Relaxed structures: Sn5Se6

In Sn5Se6, every Sn atom was replaced by Ti, Ge or Pb. Each began in the structure of Sn5Se6, and the atoms and the lattice relaxed within its symmetry.

Sn5Se6 (R-3m), relaxed in vdW-DF2 (VASP):
{"group": "R-3m", "cell": {"a": 4.336, "c": 63.543}, "sites": [["Se", "6c", 0, 0, 0.0839], ["Se", "6c", 0, 0, 0.1886], ["Se", "6c", 0, 0, 0.3604], ["Sn", "3a", 0, 0, 0], ["Sn", "6c", 0, 0, 0.2738], ["Sn", "6c", 0, 0, 0.4554]]}

Ti5Se6 (R-3m), unstable to distortion according to a learned potential, relaxed in rev-vdW-DF2 (VASP):
{"group": "R-3m", "cell": {"a": 3.647, "c": 54.469}, "sites": [["Se", "6c", 0, 0, 0.0847], ["Se", "6c", 0, 0, 0.1936], ["Se", "6c", 0, 0, 0.3619], ["Ti", "3a", 0, 0, 0], ["Ti", "6c", 0, 0, 0.2739], ["Ti", "6c", 0, 0, 0.4459]]}

Ti5Se6 (R-3m), unstable to distortion according to a learned potential, relaxed in vdW-DF2 (VASP):
{"group": "R-3m", "cell": {"a": 3.801, "c": 56.657}, "sites": [["Se", "6c", 0, 0, 0.0839], ["Se", "6c", 0, 0, 0.1953], ["Se", "6c", 0, 0, 0.3615], ["Ti", "3a", 0, 0, 0], ["Ti", "6c", 0, 0, 0.2744], ["Ti", "6c", 0, 0, 0.4459]]}

Ge5Se6 (R-3m), relaxed in vdW-DF2 (VASP) (doubtful: it relaxed to a cell whose proportions differ from the given one's by over 8%):
{"group": "R-3m", "cell": {"a": 3.974, "c": 67.113}, "sites": [["Ge", "3a", 0, 0, 0], ["Ge", "6c", 0, 0, 0.2721], ["Ge", "6c", 0, 0, 0.4565], ["Se", "6c", 0, 0, 0.0823], ["Se", "6c", 0, 0, 0.1896], ["Se", "6c", 0, 0, 0.3566]]}

Pb5Se6 (R-3m), unstable to distortion according to a learned potential, relaxed in r2SCAN+rVV10 (VASP):
{"group": "R-3m", "cell": {"a": 4.298, "c": 58.587}, "sites": [["Pb", "3a", 0, 0, 0], ["Pb", "6c", 0, 0, 0.2719], ["Pb", "6c", 0, 0, 0.4569], ["Se", "6c", 0, 0, 0.0902], ["Se", "6c", 0, 0, 0.185], ["Se", "6c", 0, 0, 0.3635]]}

Pb5Se6 (R-3m), unstable to distortion according to a learned potential, relaxed in rev-vdW-DF2 (VASP):
{"group": "R-3m", "cell": {"a": 4.326, "c": 58.356}, "sites": [["Pb", "3a", 0, 0, 0], ["Pb", "6c", 0, 0, 0.2716], ["Pb", "6c", 0, 0, 0.4575], ["Se", "6c", 0, 0, 0.0909], ["Se", "6c", 0, 0, 0.1839], ["Se", "6c", 0, 0, 0.3637]]}

Pb5Se6 (R-3m), unstable to distortion according to a learned potential, relaxed in vdW-DF2 (VASP):
{"group": "R-3m", "cell": {"a": 4.49, "c": 61.825}, "sites": [["Pb", "3a", 0, 0, 0], ["Pb", "6c", 0, 0, 0.2723], ["Pb", "6c", 0, 0, 0.4566], ["Se", "6c", 0, 0, 0.089], ["Se", "6c", 0, 0, 0.1858], ["Se", "6c", 0, 0, 0.363]]}

Ge5Se6 (R-3m), held on the lattice of Sn5Se6, relaxed in r2SCAN+rVV10 (VASP):
{"group": "R-3m", "cell": {"a": 4.108, "c": 60.144}, "sites": [["Ge", "3a", 0, 0, 0], ["Ge", "6c", 0, 0, 0.2807], ["Ge", "6c", 0, 0, 0.4411], ["Se", "6c", 0, 0, 0.0739], ["Se", "6c", 0, 0, 0.2056], ["Se", "6c", 0, 0, 0.3572]]}

Ge5Se6 (R-3m), held on the lattice of Sn5Se6, relaxed in rev-vdW-DF2 (VASP):
{"group": "R-3m", "cell": {"a": 4.148, "c": 59.597}, "sites": [["Ge", "3a", 0, 0, 0], ["Ge", "6c", 0, 0, 0.2797], ["Ge", "6c", 0, 0, 0.4428], ["Se", "6c", 0, 0, 0.0756], ["Se", "6c", 0, 0, 0.2033], ["Se", "6c", 0, 0, 0.3579]]}
